Relaxed structures from a DFT study of these cases:
- (cyclopentadienyl)tris(dimethylamido)hafnium adsorbed on a full inhibitor layer of 1-hexyne (bound by BuCCH → C6H9* + ½ H2; 5.4 per nm²) on bare W(110)
- the reaction HfCp(NMe2)3 → C11H22HfN3* + H* (by C-H scission; HfCp(NMe2)3 = (cyclopentadienyl)tris(dimethylamido)hafnium) at a full inhibitor layer of 1-hexyne (bound by BuCCH → C6H9* + ½ H2; 5.4 per nm²) on bare W(110)
- the reaction HfCp(NMe2)3 → Hf(C5H5)(NMe2)2* + NMe2* (HfCp(NMe2)3 = (cyclopentadienyl)tris(dimethylamido)hafnium) at a full inhibitor layer of 1-hexyne (bound by BuCCH → C6H9* + ½ H2; 5.4 per nm²) on bare W(110)
- (cyclopentadienyl)tris(dimethylamido)hafnium adsorbed on a full inhibitor layer of 1-hexyne (bound by BuCCH → C6H9* + ½ H2; 5.4 per nm²), less one molecule per cell, on bare W(110)
- the reaction HfCp(NMe2)3 → C11H22HfN3* + H* (by C-H scission; HfCp(NMe2)3 = (cyclopentadienyl)tris(dimethylamido)hafnium) at a full inhibitor layer of 1-hexyne (bound by BuCCH → C6H9* + ½ H2; 5.4 per nm²), less one molecule per cell, on bare W(110)
- the reaction HfCp(NMe2)3 → Hf(C5H5)(NMe2)2* + NMe2* (HfCp(NMe2)3 = (cyclopentadienyl)tris(dimethylamido)hafnium) at a full inhibitor layer of 1-hexyne (bound by BuCCH → C6H9* + ½ H2; 5.4 per nm²), less one molecule per cell, on bare W(110)

They can include metastable forms and reference structures, such as a clean host or a free molecule. Learned potentials proposed many of the starting structures, and made any amorphous part.

A slab (C42H63W84), relaxed in r2SCAN+rVV10 with the first 42 atoms held:
189
Lattice="12.9382 0 0 -5.9863 11.47 0 0 0 27.5" pbc="T T F"
W 3.862 0.273 6
W 11.586 0.819 6
W 6.373 1.365 6
W 1.159 1.912 6
W 8.883 2.458 6
W 3.669 3.004 6
W -1.545 3.55 6
W 6.179 4.096 6
W 0.965 4.643 6
W 8.69 5.189 6
W 3.476 5.735 6
W -1.738 6.281 6
W 5.986 6.827 6
W 0.772 7.374 6
W 8.497 7.92 6
W 3.283 8.466 6
W -1.931 9.012 6
W 5.793 9.558 6
W 0.579 10.104 6
W -4.635 10.651 6
W 3.09 11.197 6
W 0 0 8.235
W 7.724 0.546 8.235
W 2.51 1.092 8.235
W 10.235 1.639 8.235
W 5.021 2.185 8.235
W -0.193 2.731 8.235
W 7.531 3.277 8.235
W 2.317 3.823 8.235
W 10.042 4.37 8.235
W 4.828 4.916 8.235
W -0.386 5.462 8.235
W 7.338 6.008 8.235
W 2.124 6.554 8.235
W -3.09 7.101 8.235
W 4.635 7.647 8.235
W -0.579 8.193 8.235
W 7.145 8.739 8.235
W 1.931 9.285 8.235
W -3.283 9.832 8.235
W 4.441 10.378 8.235
W -0.772 10.924 8.235
W 3.86 0.278 10.424
W 11.602 0.814 10.449
W 5.781 9.567 10.439
W 6.374 1.376 10.505
W 1.161 1.907 10.471
W 8.891 2.46 10.474
W 3.66 3.001 10.48
W -1.545 3.55 10.471
W 6.17 4.104 10.474
W 0.978 4.634 10.456
W 3.464 5.753 10.451
W -1.727 6.273 10.485
W 5.997 6.815 10.456
W 0.779 7.382 10.511
W 8.486 7.919 10.462
W 3.292 8.467 10.453
W -1.942 8.997 10.504
W 0.56 10.107 10.467
W -4.63 10.649 10.481
W 3.081 11.186 10.489
W 8.693 5.188 10.561
W 10.232 1.598 12.644
W -0.165 2.736 12.639
W 2.304 3.864 12.639
W 4.8 4.882 12.641
W 4.623 7.654 12.61
W 7.134 8.753 12.619
W -3.29 9.856 12.627
W 12.926 0 12.696
W 7.672 0.488 12.729
W 2.529 1.079 12.653
W 4.99 2.136 12.691
W -0.359 5.481 12.684
W 2.155 6.541 12.662
W 1.929 9.273 12.707
W 4.512 10.395 12.671
W -0.801 10.893 12.671
W 7.537 3.274 12.792
W 10.096 4.263 12.774
W 7.232 6.017 12.758
W -3.077 7.078 12.784
W -0.602 8.152 12.785
C 8.555 1.762 13.945
C 0.812 1.32 13.983
C 5.692 3.454 14.006
C -2.053 5.601 14.003
C 8.037 7.364 13.999
C 3.722 9.075 13.959
C 0.18 9.508 14.015
C 1.546 2.505 14.182
C 3.028 7.874 14.229
C -4.178 8.55 14.159
C 9.245 2.933 14.307
C 6.379 4.654 14.291
C -1.355 6.774 14.34
C 0.895 10.677 14.319
H -3.341 10.262 15.141
H 2.578 4.009 15.315
C -3.863 9.324 15.416
C 2.025 3.073 15.503
H 7.064 10.073 15.507
C 6.577 5.152 15.724
H 2.819 6.305 15.684
C 2.773 7.401 15.652
C 1.284 11.074 15.745
H 7.167 0.686 15.845
C 9.354 3.195 15.8
H 6.21 6.182 15.771
C -1.134 7.129 15.808
H 2.359 10.875 15.83
H 2.767 2.381 15.92
H 7.65 5.22 15.927
H 1.746 7.672 15.922
H -1.121 8.214 15.912
H 0.145 3.97 16.044
H 9.708 4.206 15.985
H -3.158 8.768 16.037
H -0.127 6.789 16.078
H -1.448 10.439 16.067
H 9.992 1.172 16.182
H 11.289 2.35 16.158
H 8.344 3.115 16.219
C 7.825 9.692 16.203
H 5.04 1.347 16.294
H -3.158 6.611 16.362
H 4.767 7.792 16.376
C 10.263 2.188 16.499
C 0.917 3.342 16.511
H 6.172 3.265 16.69
H 4.806 4.356 16.663
C 3.732 7.993 16.681
H 7.404 8.783 16.653
H 3.629 9.085 16.676
H 1.59 0.152 16.764
H 0.432 2.392 16.767
C 5.895 4.319 16.799
C -2.144 6.516 16.772
H 0.632 9.284 16.755
H -1.956 5.44 16.858
C 0.541 10.368 16.873
C -0.931 10.752 16.978
C 4.826 0.771 17.197
H 12.09 0.081 17.295
C -4.834 10.748 17.262
H 3.79 0.973 17.477
H 1.873 4.989 17.496
C 1.454 4.014 17.768
H -1.383 10.188 17.8
H 1.041 10.621 17.816
H 5.465 1.151 17.999
C 10.165 2.299 18.02
H -4.078 10.381 17.968
C 6.842 11.163 18.001
H 7.992 2.118 18.143
H 3.682 6.375 18.095
C 3.487 7.453 18.083
H -2.285 8.23 18.054
H 2.29 3.422 18.16
C 6.27 4.813 18.192
H 6.1 5.895 18.244
C -2.093 7.156 18.153
H 10.222 3.355 18.308
H 7.347 4.67 18.339
H 2.426 7.573 18.337
H 8.867 0.604 18.36
H 11.029 1.812 18.479
H -0.454 4.762 18.471
H 6.389 10.316 18.521
C 8.892 1.675 18.579
H -1.079 7.07 18.562
H 0.095 0.47 18.742
H 8.819 6.647 18.72
C 0.398 4.192 18.849
H 5.408 8.038 18.904
C -3.105 6.551 19.117
C 4.344 8.142 19.136
H 0.019 3.226 19.19
H 4.424 4.26 19.186
H 4.123 9.212 19.179
H 5.695 3.047 19.312
C 5.502 4.122 19.309
H 10.025 5.486 19.272
H 8.827 1.797 19.662
H 0.796 4.722 19.716
H -3.079 7.041 20.092
H 4.178 7.724 20.13
H 5.78 4.513 20.289

A slab (C42H63W84), relaxed in r2SCAN+rVV10 with the first 42 atoms held:
189
Lattice="12.9382 0 0 -5.9863 11.47 0 0 0 27.5" pbc="T T F"
W 3.862 0.273 6
W 11.586 0.819 6
W 6.373 1.365 6
W 1.159 1.912 6
W 8.883 2.458 6
W 3.669 3.004 6
W -1.545 3.55 6
W 6.179 4.096 6
W 0.965 4.643 6
W 8.69 5.189 6
W 3.476 5.735 6
W -1.738 6.281 6
W 5.986 6.827 6
W 0.772 7.374 6
W 8.497 7.92 6
W 3.283 8.466 6
W -1.931 9.012 6
W 5.793 9.558 6
W 0.579 10.104 6
W -4.635 10.651 6
W 3.09 11.197 6
W 0 0 8.235
W 7.724 0.546 8.235
W 2.51 1.092 8.235
W 10.235 1.639 8.235
W 5.021 2.185 8.235
W -0.193 2.731 8.235
W 7.531 3.277 8.235
W 2.317 3.823 8.235
W 10.042 4.37 8.235
W 4.828 4.916 8.235
W -0.386 5.462 8.235
W 7.338 6.008 8.235
W 2.124 6.554 8.235
W -3.09 7.101 8.235
W 4.635 7.647 8.235
W -0.579 8.193 8.235
W 7.145 8.739 8.235
W 1.931 9.285 8.235
W -3.283 9.832 8.235
W 4.441 10.378 8.235
W -0.772 10.924 8.235
W 3.856 0.28 10.414
W 11.602 0.81 10.444
W 5.779 9.565 10.443
W 6.378 1.375 10.506
W 1.159 1.907 10.468
W 8.89 2.46 10.475
W 3.662 3.003 10.478
W -1.543 3.548 10.466
W 6.175 4.103 10.483
W 0.98 4.634 10.454
W 3.466 5.754 10.453
W -1.727 6.275 10.481
W 5.997 6.814 10.458
W 0.78 7.383 10.512
W 8.485 7.918 10.464
W 3.287 8.472 10.462
W -1.943 8.997 10.501
W 0.563 10.109 10.468
W -4.632 10.647 10.479
W 3.08 11.187 10.499
W 8.692 5.191 10.562
W 2.529 1.08 12.646
W 10.238 1.599 12.633
W -0.16 2.737 12.635
W 2.306 3.857 12.637
W 4.803 4.879 12.65
W 4.628 7.651 12.608
W 7.134 8.752 12.622
W -3.296 9.858 12.624
W -0.812 10.899 12.641
W 7.684 0.493 12.75
W 4.993 2.136 12.684
W -0.363 5.48 12.676
W 2.149 6.535 12.661
W 1.926 9.278 12.738
W 4.51 10.387 12.685
W 6.935 11.469 12.69
W 7.554 3.271 12.817
W 10.095 4.278 12.751
W 7.232 6.018 12.773
W -3.078 7.09 12.787
W -0.604 8.159 12.78
C 0.811 1.318 13.972
C 8.587 1.771 13.978
C 5.695 3.445 14.004
C -2.052 5.605 13.996
C 8.045 7.371 14.007
C 3.727 9.053 13.981
C 0.15 9.528 14.008
C 1.551 2.497 14.187
C 3.032 7.845 14.213
C -4.174 8.561 14.175
C 9.337 2.916 14.302
C 6.379 4.642 14.307
C -1.351 6.776 14.334
C 0.776 10.748 14.313
H -3.355 10.252 15.23
H 2.655 3.895 15.391
H 7.013 10.063 15.383
C 2.024 3.004 15.534
H 2.111 6.393 15.526
C -3.914 9.327 15.46
C 2.816 7.238 15.591
H 7.051 0.884 15.686
C 9.74 3.214 15.742
C 0.814 11.296 15.732
H 10.837 3.201 15.772
C 6.592 5.074 15.76
H 6.368 6.143 15.841
C -1.12 7.139 15.797
H 3.776 6.804 15.899
H -1.111 8.226 15.889
H 4.716 0.263 15.985
H 2.693 2.243 15.961
H 9.46 4.239 15.992
H 7.658 4.984 15.993
H 0.275 4.126 16.083
H -0.106 6.815 16.06
H -3.268 8.745 16.121
C 7.715 9.698 16.148
H 1.373 8.663 16.254
H 1.629 10.809 16.277
H -3.135 6.614 16.374
H 9.389 1.217 16.458
C 0.908 3.338 16.515
H -0.836 10.107 16.487
C -0.493 11.148 16.498
H 0.263 2.46 16.648
H 5.893 3.217 16.612
H 4.709 4.503 16.642
C 2.317 8.248 16.617
H 7.262 8.788 16.563
H 3.033 9.078 16.656
H 1.417 0.164 16.775
C 9.193 2.247 16.779
H 8.102 2.346 16.839
C 5.778 4.294 16.785
C -2.118 6.538 16.782
H -1.924 5.467 16.9
H 11.866 0.131 16.982
C -5.075 10.767 17.218
H 2.152 4.637 17.681
C 6.513 11.198 17.778
C 5.642 0.166 17.932
H 6.055 1.181 17.915
C 1.477 3.789 17.854
H 1.413 6.829 17.961
C 2.118 7.667 18.013
H -2.26 8.298 18.004
H -4.427 10.41 18.026
H 10.892 2.377 18.075
H 3.894 6.413 18.1
C -2.064 7.228 18.14
H 3.584 0.779 18.218
C 9.804 2.476 18.153
C 6.193 4.64 18.21
H 5.985 10.352 18.225
H 2.103 2.987 18.264
H 6.158 5.728 18.343
H 7.243 4.354 18.351
H 0.403 11.019 18.446
H 12.608 0.496 18.548
H 9.615 3.508 18.471
H -0.241 4.961 18.467
H -1.048 7.163 18.546
H 1.638 8.425 18.642
C 4.335 0.155 18.71
H 8.861 6.687 18.728
C 3.413 7.21 18.671
H 4.125 8.037 18.743
H -2.058 10.613 18.777
H 9.457 0.471 18.896
C 0.413 4.181 18.868
H -0.218 3.328 19.128
C -3.062 6.647 19.132
C 9.27 1.506 19.197
H 5.382 2.878 19.183
H 4.28 4.25 19.155
H 8.19 1.622 19.322
C 5.329 3.965 19.267
H -2.835 5.599 19.347
H 4.466 0.527 19.729
H 3.239 6.829 19.679
H 0.859 4.559 19.79
H -3.056 7.19 20.078
H 9.739 1.66 20.171
H 5.643 4.238 20.277

A slab (C53H86HfN3W84), relaxed in r2SCAN+rVV10 with the first 42 atoms held:
227
Lattice="12.9382 0 0 -5.9863 11.47 0 0 0 32.5" pbc="T T F"
W 3.862 0.273 6
W 11.586 0.819 6
W 6.373 1.365 6
W 1.159 1.912 6
W 8.883 2.458 6
W 3.669 3.004 6
W -1.545 3.55 6
W 6.179 4.096 6
W 0.965 4.643 6
W 8.69 5.189 6
W 3.476 5.735 6
W -1.738 6.281 6
W 5.986 6.827 6
W 0.772 7.374 6
W 8.497 7.92 6
W 3.283 8.466 6
W -1.931 9.012 6
W 5.793 9.558 6
W 0.579 10.104 6
W -4.635 10.651 6
W 3.09 11.197 6
W 0 0 8.235
W 7.724 0.546 8.235
W 2.51 1.092 8.235
W 10.235 1.639 8.235
W 5.021 2.185 8.235
W -0.193 2.731 8.235
W 7.531 3.277 8.235
W 2.317 3.823 8.235
W 10.042 4.37 8.235
W 4.828 4.916 8.235
W -0.386 5.462 8.235
W 7.338 6.008 8.235
W 2.124 6.554 8.235
W -3.09 7.101 8.235
W 4.635 7.647 8.235
W -0.579 8.193 8.235
W 7.145 8.739 8.235
W 1.931 9.285 8.235
W -3.283 9.832 8.235
W 4.441 10.378 8.235
W -0.772 10.924 8.235
W 3.858 0.281 10.422
W 0.981 4.633 10.447
W 11.601 0.808 10.458
W 6.381 1.381 10.512
W 1.161 1.905 10.468
W 8.889 2.456 10.481
W 3.664 3.004 10.477
W -1.542 3.546 10.462
W 6.173 4.105 10.481
W 3.467 5.754 10.452
W -1.727 6.273 10.47
W 5.995 6.815 10.468
W 0.779 7.384 10.503
W 8.484 7.924 10.466
W 3.293 8.469 10.455
W -1.94 8.998 10.493
W 5.776 9.565 10.452
W 0.559 10.113 10.462
W -4.633 10.652 10.478
W 3.084 11.186 10.508
W 8.69 5.189 10.557
W -0.15 2.749 12.628
W 2.309 3.867 12.633
W 4.803 4.881 12.645
W 2.145 6.532 12.645
W 4.616 7.659 12.635
W 7.128 8.737 12.638
W -3.289 9.879 12.612
W 0.003 0.003 12.719
W 2.518 1.104 12.651
W 10.233 1.627 12.652
W 4.995 2.142 12.687
W 10.095 4.27 12.737
W -0.363 5.476 12.665
W 1.928 9.292 12.689
W 4.515 10.381 12.719
W -0.787 10.9 12.654
W 7.682 0.505 12.758
W 7.557 3.277 12.814
W 7.24 6.014 12.778
W -3.075 7.066 12.754
W -0.609 8.146 12.761
H 11.288 0.17 13.844
C 0.825 1.344 13.992
C 8.571 1.775 14.014
C 5.7 3.453 14.008
C -2.055 5.609 13.975
C 8.064 7.368 14.032
C 3.696 9.052 14.002
C 0.158 9.499 13.985
C -4.126 8.545 14.109
C 1.552 2.533 14.199
C 2.942 7.883 14.207
C 9.298 2.94 14.317
C 6.361 4.664 14.312
C -1.35 6.773 14.332
C 0.883 10.656 14.308
H -3.056 10.322 14.713
C -3.531 9.403 15.183
H 2.522 4.031 15.386
H 1.973 6.383 15.413
C 1.96 3.098 15.543
C 2.289 7.435 15.499
H 1.357 8.004 15.565
H -2.674 8.911 15.642
C 9.618 3.36 15.744
H 7.532 10.287 15.749
H 7.658 0.469 15.827
H 9.442 4.434 15.825
C 6.484 5.143 15.761
H 6.3 6.222 15.779
C -1.117 7.061 15.813
C 1.161 10.981 15.769
H 10.699 3.233 15.89
H -0.844 8.111 15.937
H 2.676 2.409 16.013
H 0.127 4.115 15.999
H 7.522 5.019 16.092
H -0.231 6.492 16.116
H 5.18 0.248 16.232
H -3.237 6.86 16.247
C -4.491 9.92 16.233
H 1.864 10.226 16.15
H 2.336 0.4 16.356
H 4.507 4.614 16.433
C 0.79 3.379 16.476
H 0.193 2.466 16.602
H 7.784 2.717 16.669
H 5.694 3.361 16.698
C 5.547 4.447 16.741
C -2.274 6.698 16.748
H -0.555 10.038 16.695
C -0.072 11.023 16.663
H 9.099 1.571 16.835
C 3.039 7.623 16.81
H 3.547 8.594 16.797
C 8.863 2.64 16.852
H 3.816 6.857 16.924
H 8.168 9.077 16.876
H -2.237 5.629 16.978
C -3.834 11.031 17.035
H 4.588 10.914 17.171
H 5.897 9.186 17.306
H -2.849 10.696 17.374
H 1.969 4.724 17.652
C 1.273 3.894 17.825
H 1.364 6.711 17.792
H -2.308 8.57 17.793
H 0.34 0.355 17.9
H 1.391 8.45 17.903
H 6.743 1.001 17.991
C -2.235 7.505 18.041
C 2.032 7.561 17.959
C 6.303 0.002 18.067
C 1.333 0.027 18.222
C 9.205 3.24 18.212
H 9.07 4.325 18.156
C 5.754 4.946 18.165
H 5.535 6.02 18.205
H 1.865 3.113 18.316
H -0.431 5.151 18.286
C 4.594 11.042 18.251
H 10.274 3.088 18.411
H 6.814 4.854 18.427
C 5.798 9.014 18.379
H 1.119 10.82 18.438
H 8.618 7.139 18.501
H -1.259 7.379 18.528
H 5.173 8.132 18.528
H 10.106 0.446 18.68
H 4.365 0.704 18.741
H 1.815 0.861 18.738
C 0.153 4.351 18.747
H 6.784 8.81 18.8
H -0.537 3.532 18.962
H 3.837 4.346 18.983
C -3.35 7.133 19.009
N 5.196 10.174 19.041
H -4.791 10.693 18.952
C 5.161 0.032 19.072
H 7.313 2.867 19.204
H 5.096 3.135 19.162
C 4.901 4.21 19.19
H -1.266 10.509 19.204
C 2.638 7.45 19.348
C 8.377 2.701 19.371
H 9.734 6.131 19.422
H 3.303 6.584 19.418
H 8.507 1.623 19.498
H 3.21 8.343 19.611
H 0.538 4.72 19.701
H -0.299 1.388 19.782
H -3.404 7.836 19.845
H 5.503 0.379 20.051
H 1.862 7.328 20.108
H 5.093 4.559 20.208
H 8.641 3.19 20.313
H 2.683 11.103 20.514
H 6.745 7.021 20.634
C -0.533 1.108 20.797
H 5.108 7.656 20.856
H 10.282 1.753 21.006
H 1.638 9.764 20.966
Hf 5.406 10.315 21.198
C 6.083 7.533 21.344
C 2.415 10.442 21.346
C 11.157 1.293 21.441
H 1.355 0.177 21.5
C 0.337 0.47 21.706
N 6.636 8.819 21.763
N 3.569 9.708 21.823
H 8.598 8.066 21.887
H 1.961 11.063 22.134
H 5.928 6.868 22.205
H 2.506 8.024 22.516
C 7.872 8.63 22.486
H -4.616 9.586 22.748
C 11.257 0.77 22.755
C 12.564 0.254 22.914
C 3.218 8.781 22.874
H 4.105 8.264 23.244
H 7.708 8.061 23.412
H 10.47 0.755 23.494
H 2.747 9.293 23.727
H 6.961 11.243 23.801

A slab (C53H86HfN3W84), relaxed in r2SCAN+rVV10 with the first 42 atoms held:
227
Lattice="12.9382 0 0 -5.9863 11.47 0 0 0 32.5" pbc="T T F"
W 3.862 0.273 6
W 11.586 0.819 6
W 6.373 1.365 6
W 1.159 1.912 6
W 8.883 2.458 6
W 3.669 3.004 6
W -1.545 3.55 6
W 6.179 4.096 6
W 0.965 4.643 6
W 8.69 5.189 6
W 3.476 5.735 6
W -1.738 6.281 6
W 5.986 6.827 6
W 0.772 7.374 6
W 8.497 7.92 6
W 3.283 8.466 6
W -1.931 9.012 6
W 5.793 9.558 6
W 0.579 10.104 6
W -4.635 10.651 6
W 3.09 11.197 6
W 0 0 8.235
W 7.724 0.546 8.235
W 2.51 1.092 8.235
W 10.235 1.639 8.235
W 5.021 2.185 8.235
W -0.193 2.731 8.235
W 7.531 3.277 8.235
W 2.317 3.823 8.235
W 10.042 4.37 8.235
W 4.828 4.916 8.235
W -0.386 5.462 8.235
W 7.338 6.008 8.235
W 2.124 6.554 8.235
W -3.09 7.101 8.235
W 4.635 7.647 8.235
W -0.579 8.193 8.235
W 7.145 8.739 8.235
W 1.931 9.285 8.235
W -3.283 9.832 8.235
W 4.441 10.378 8.235
W -0.772 10.924 8.235
W 3.856 0.28 10.416
W 0.981 4.635 10.449
W 3.466 5.755 10.45
W 5.775 9.565 10.448
W 11.602 0.809 10.456
W 6.379 1.378 10.509
W 1.161 1.905 10.467
W 8.89 2.457 10.48
W 3.663 3.003 10.475
W -1.542 3.548 10.463
W 6.174 4.103 10.478
W -1.726 6.275 10.474
W 5.998 6.813 10.457
W 0.779 7.385 10.51
W 8.486 7.923 10.464
W 3.286 8.472 10.463
W -1.94 8.999 10.497
W 0.561 10.109 10.471
W -4.632 10.65 10.476
W 3.082 11.184 10.512
W 8.692 5.189 10.557
W 2.519 1.102 12.648
W -0.149 2.75 12.626
W 2.308 3.867 12.633
W 4.802 4.879 12.637
W 4.627 7.658 12.61
W 7.132 8.736 12.631
W -3.295 9.877 12.613
W -0.798 10.902 12.643
W 0.002 0 12.714
W 10.238 1.629 12.651
W 4.994 2.143 12.683
W 10.096 4.272 12.739
W -0.364 5.482 12.67
W 2.146 6.534 12.655
W 1.929 9.28 12.744
W 4.518 10.381 12.717
W 7.687 0.498 12.75
W 7.555 3.271 12.811
W 7.241 6.011 12.77
W -3.071 7.071 12.762
W -0.607 8.159 12.779
H 11.287 0.171 13.842
C 0.825 1.34 13.98
C 8.576 1.771 14.003
C 5.7 3.453 14.007
C -2.055 5.611 13.981
C 8.059 7.362 14.024
C 3.721 9.035 13.998
C 0.143 9.527 14.016
C -4.137 8.542 14.118
C 1.553 2.526 14.2
C 3.018 7.831 14.214
C 9.286 2.945 14.312
C 6.35 4.672 14.305
C -1.346 6.774 14.333
C 0.793 10.736 14.316
H -3.126 10.31 14.813
C -3.604 9.383 15.24
H 2.479 3.993 15.466
H 2.12 6.32 15.464
C 1.925 3.05 15.57
C 2.783 7.193 15.572
H 7.064 0.88 15.661
C 9.565 3.37 15.746
C 6.44 5.184 15.745
H 6.271 6.265 15.729
H -2.772 8.884 15.738
H 7.435 10.269 15.713
C 0.917 11.276 15.732
H 9.452 4.453 15.801
C -1.089 7.077 15.805
H 10.626 3.176 15.949
H 3.747 6.792 15.919
H -0.871 8.14 15.914
H 2.63 2.345 16.034
H 0.066 4.027 16.005
H 7.465 5.058 16.113
H -0.164 6.555 16.081
H 4.818 0.004 16.211
H 1.276 8.564 16.239
C -4.641 9.847 16.245
H 1.831 10.861 16.178
H 4.436 4.652 16.33
H -3.186 6.857 16.316
H 0.127 2.35 16.522
C 0.718 3.274 16.47
H 2.239 0.283 16.578
H 7.648 2.856 16.571
C 2.207 8.133 16.618
H 5.625 3.448 16.75
C 5.458 4.531 16.71
C -0.264 11.049 16.667
H 8.868 1.639 16.841
C 8.705 2.721 16.821
C -2.204 6.668 16.77
H 2.895 8.975 16.757
H 7.941 8.971 16.803
H -0.458 9.98 16.815
H -2.164 5.59 16.948
H 5.427 9.371 17.135
H 4.335 11.241 17.112
C -4.029 10.879 17.177
H -3.097 10.479 17.587
H 6.214 1.317 17.804
H 1.812 4.575 17.765
H 1.186 6.66 17.797
H 0.111 0.253 17.918
C 1.135 3.721 17.863
C 1.947 7.434 17.943
H -2.121 8.496 17.888
C 6.015 0.259 18.001
H 8.874 4.428 18.098
C 5.565 5.131 18.106
H 5.31 6.197 18.052
C -2.099 7.419 18.093
C 8.994 3.342 18.182
H 4.495 8.33 18.225
C 5.247 9.121 18.184
C 4.325 11.289 18.199
H 1.725 2.925 18.334
H -0.584 4.949 18.336
H 2.852 6.898 18.264
C -4.94 11.31 18.308
H 10.052 3.186 18.431
H 6.611 5.094 18.434
H 0.968 11.32 18.397
H -1.12 7.224 18.547
H 8.749 7.217 18.639
H 6.172 8.736 18.617
H 4.008 0.642 18.726
H 9.949 0.717 18.684
H 0.583 8.914 18.735
H -0.745 3.274 18.84
C -0.036 4.101 18.754
H 1.519 0.603 18.931
H 3.618 4.588 18.894
N 4.786 10.295 18.931
C 1.498 8.394 19.032
H -5.196 10.465 18.957
C 4.924 0.146 19.055
H 7.06 3.021 19.107
H 4.851 3.361 19.14
C 4.673 4.441 19.13
C -3.199 7.074 19.087
H 2.262 9.152 19.22
C 8.113 2.833 19.314
H -1.309 10.572 19.269
H 8.213 1.753 19.448
H -3.131 6.031 19.409
H 0.286 4.372 19.763
H -0.509 1.331 19.854
H 5.235 0.614 19.994
H -3.139 7.704 19.978
H 1.301 7.878 19.976
H 4.847 4.814 20.142
H 8.355 3.321 20.263
H 5.995 6.965 20.313
H 4.422 7.732 20.581
H 2.294 11.424 20.63
C 12.152 1.013 20.846
H 10.09 1.833 21.068
C 5.381 7.484 21.059
H 1.11 10.214 21.099
Hf 4.952 10.293 21.104
C 2.009 10.745 21.441
C 10.914 1.27 21.484
H 7.954 7.778 21.547
H -4.988 11.343 21.51
N 6.052 8.676 21.568
C 0.007 0.244 21.722
N 3.081 9.822 21.751
H 5.158 6.776 21.87
C 7.286 8.321 22.228
H 1.724 11.36 22.31
H 1.84 8.255 22.424
H 7.809 9.208 22.582
C 10.945 0.661 22.764
C 2.685 8.871 22.764
C 12.198 0.019 22.906
H 3.511 8.204 23.016
H 7.1 7.663 23.089
H 10.147 0.669 23.491
H 2.364 9.375 23.69
H 6.534 10.919 23.764
